Relaxed crystal structures

Ba2AlTaN4 (I-4), relaxed in r2SCAN:
{"group": "I-4", "cell": {"a": 5.787, "c": 8.174}, "sites": [["Ta", "2a", 0, 0, 0], ["Al", "2c", 0, 0.5, 0.25], ["Ba", "2b", 0, 0, 0.5], ["Ba", "2d", 0, 0.5, 0.75], ["N", "8g", 0.1277, 0.252, 0.1286]]}

KBaTaS4 (I-4), relaxed in r2SCAN:
{"group": "I-4", "cell": {"a": 7.422, "c": 7.874}, "sites": [["Ta", "2a", 0, 0, 0], ["K", "2c", 0, 0.5, 0.25], ["Ba", "2b", 0, 0, 0.5], ["S", "8g", 0.1992, 0.1528, 0.1663]]}

BaTaPN4 (I-4), relaxed in r2SCAN:
{"group": "I-4", "cell": {"a": 5.585, "c": 7.967}, "sites": [["Ta", "2a", 0, 0, 0], ["P", "2c", 0, 0.5, 0.25], ["Ba", "2b", 0, 0, 0.5], ["N", "8g", 0.0773, 0.2722, 0.1352]]}

BaTaVN4 (I-4), no spin, relaxed in r2SCAN:
{"group": "I-4", "cell": {"a": 5.675, "c": 8.221}, "sites": [["Ta", "2a", 0, 0, 0], ["V", "2c", 0, 0.5, 0.25], ["Ba", "2b", 0, 0, 0.5], ["N", "8g", 0.1084, 0.26, 0.1306]]}

Ba2TaBN4 (I-4), relaxed in r2SCAN:
{"group": "I-4", "cell": {"a": 5.57, "c": 7.85}, "sites": [["Ta", "2a", 0, 0, 0], ["B", "2c", 0, 0.5, 0.25], ["Ba", "2b", 0, 0, 0.5], ["Ba", "2d", 0, 0.5, 0.75], ["N", "8g", 0.0784, 0.2783, 0.1358]]}

Ba2AcTaO6 (I4/m), relaxed in r2SCAN:
{"group": "I4/m", "cell": {"a": 6.14, "c": 8.894}, "sites": [["Ba", "4d", 0, 0.5, 0.25], ["Ac", "2a", 0, 0, 0], ["Ta", "2b", 0, 0, 0.5], ["O", "4e", 0, 0, 0.2745], ["O", "8h", 0.2166, 0.3387, 0]]}

LiBaTaO4 (I-4), relaxed in r2SCAN:
{"group": "I-4", "cell": {"a": 5.638, "c": 7.294}, "sites": [["Ta", "2a", 0, 0, 0], ["Li", "2c", 0, 0.5, 0.25], ["Ba", "2b", 0, 0, 0.5], ["O", "8g", 0.151, 0.2213, 0.1472]]}

LiBaTaS4 (I-4), relaxed in r2SCAN:
{"group": "I-4", "cell": {"a": 6.83, "c": 8.181}, "sites": [["Ta", "2a", 0, 0, 0], ["Li", "2c", 0, 0.5, 0.25], ["Ba", "2b", 0, 0, 0.5], ["S", "8g", 0.1812, 0.2003, 0.1631]]}
